Relaxed structures: Cu(001) on N-ended Ta2N(−12−11) (ε-Fe2N structure)

The metal film is strained to fit the substrate, and the learned potential PET-MAD placed it. DFT then relaxed the substrate's upper half and the film's two nearest planes, with the rest of the film rigid.

The substrate's slab alone (24 N and 48 Ta atoms), relaxed in r2SCAN+rVV10:
72
Lattice="7.2167 0 0 2.8489 14.1494 0 0 0 26.0013" pbc="T T F"
N 7.007 1.796 5.5
N 3.145 6.513 5.501
N 8.431 8.871 5.5
N 4.569 13.588 5.501
Ta 7.266 3.865 5.649
Ta 5.224 6.359 5.649
Ta 8.691 10.94 5.649
Ta 6.649 13.434 5.649
Ta 1.958 1.602 5.676
Ta 3.382 8.676 5.676
Ta 4.875 1.981 5.88
Ta 2.906 4.387 5.88
Ta 6.299 9.056 5.88
Ta 4.33 11.462 5.88
Ta 8.278 6.776 5.95
Ta 9.702 13.851 5.95
N 6.759 5.533 6.813
N 8.183 12.608 6.813
Ta 7.16 1.908 7.843
Ta 5.253 4.3 7.81
Ta 3.284 6.641 7.844
Ta 8.584 8.983 7.843
Ta 6.677 11.374 7.81
Ta 4.708 13.716 7.844
N 5.013 2.166 7.97
N 3.113 4.486 7.971
N 6.437 9.24 7.97
N 4.537 11.561 7.971
Ta 4.836 0.018 8.198
Ta 2.894 2.368 8.208
Ta 0.973 4.736 8.197
Ta 6.26 7.093 8.198
Ta 4.318 9.442 8.208
Ta 2.398 11.811 8.197
N 1.424 1.166 9.18
N 2.849 8.241 9.18
Ta 5.22 2.312 10.129
Ta 3.297 4.66 10.129
Ta 6.644 9.386 10.129
Ta 4.721 11.734 10.129
Ta 8.61 7.049 10.199
Ta 10.035 14.123 10.199
N 5.065 0.176 10.375
N 1.173 4.93 10.375
N 6.489 7.251 10.375
N 2.597 12.005 10.375
Ta 2.927 0.447 10.511
Ta 1.016 2.781 10.511
Ta 6.257 5.122 10.54
Ta 4.351 7.522 10.511
Ta 2.441 9.855 10.511
Ta 7.681 12.197 10.54
N 4.735 3.876 11.488
N 6.159 10.951 11.488
Ta 3.233 2.647 12.396
Ta 4.658 9.722 12.396
Ta 5.227 0.345 12.538
Ta 1.371 5.056 12.538
Ta 6.652 7.42 12.538
Ta 2.795 12.131 12.538
Ta 6.292 3.037 12.612
Ta 4.219 5.569 12.612
Ta 7.717 10.111 12.612
Ta 5.644 12.644 12.612
N 3.087 0.566 12.834
Ta 0.91 0.745 12.797
N 1.164 2.914 12.834
N 4.511 7.641 12.834
Ta 2.334 7.819 12.797
N 2.589 9.989 12.834
N 8.124 6.651 13.644
N 9.549 13.726 13.644

The strained film alone (64 Cu atoms), relaxed in r2SCAN+rVV10:
64
Lattice="7.2167 0 0 2.8489 14.1494 0 0 0 26.0013" pbc="T T F"
Cu 3.55 0.312 15.776
Cu 7.158 0.312 15.776
Cu 1.651 2.081 15.776
Cu 5.259 2.081 15.776
Cu 3.36 3.85 15.776
Cu 6.968 3.85 15.776
Cu 1.461 5.618 15.776
Cu 5.069 5.618 15.776
Cu 3.17 7.387 15.776
Cu 6.778 7.387 15.776
Cu 4.879 9.156 15.776
Cu 8.488 9.156 15.776
Cu 2.98 10.925 15.776
Cu 6.588 10.925 15.776
Cu 4.689 12.693 15.776
Cu 8.298 12.693 15.776
Cu 1.746 0.313 17.507
Cu 5.354 0.313 17.507
Cu 3.455 2.082 17.507
Cu 7.063 2.082 17.507
Cu 1.556 3.851 17.507
Cu 5.164 3.851 17.507
Cu 3.265 5.619 17.507
Cu 6.873 5.619 17.507
Cu 4.974 7.388 17.507
Cu 8.583 7.388 17.507
Cu 3.075 9.157 17.507
Cu 6.683 9.157 17.507
Cu 4.784 10.925 17.507
Cu 8.393 10.925 17.507
Cu 2.885 12.694 17.507
Cu 6.494 12.694 17.507
Cu 3.55 0.314 19.317
Cu 7.158 0.314 19.317
Cu 1.651 2.083 19.317
Cu 5.259 2.083 19.317
Cu 3.36 3.851 19.317
Cu 6.968 3.851 19.317
Cu 1.461 5.62 19.317
Cu 5.069 5.62 19.317
Cu 3.17 7.389 19.317
Cu 6.778 7.389 19.317
Cu 4.879 9.157 19.317
Cu 8.488 9.157 19.317
Cu 2.98 10.926 19.317
Cu 6.589 10.926 19.317
Cu 4.689 12.695 19.317
Cu 8.298 12.695 19.317
Cu 1.746 0.314 21.098
Cu 5.354 0.314 21.098
Cu 3.455 2.083 21.098
Cu 7.063 2.083 21.098
Cu 1.556 3.851 21.098
Cu 5.164 3.851 21.098
Cu 3.265 5.62 21.098
Cu 6.873 5.62 21.098
Cu 4.974 7.389 21.098
Cu 8.583 7.389 21.098
Cu 3.075 9.157 21.098
Cu 6.683 9.157 21.098
Cu 4.784 10.926 21.098
Cu 8.393 10.926 21.098
Cu 2.885 12.695 21.098
Cu 6.494 12.695 21.098
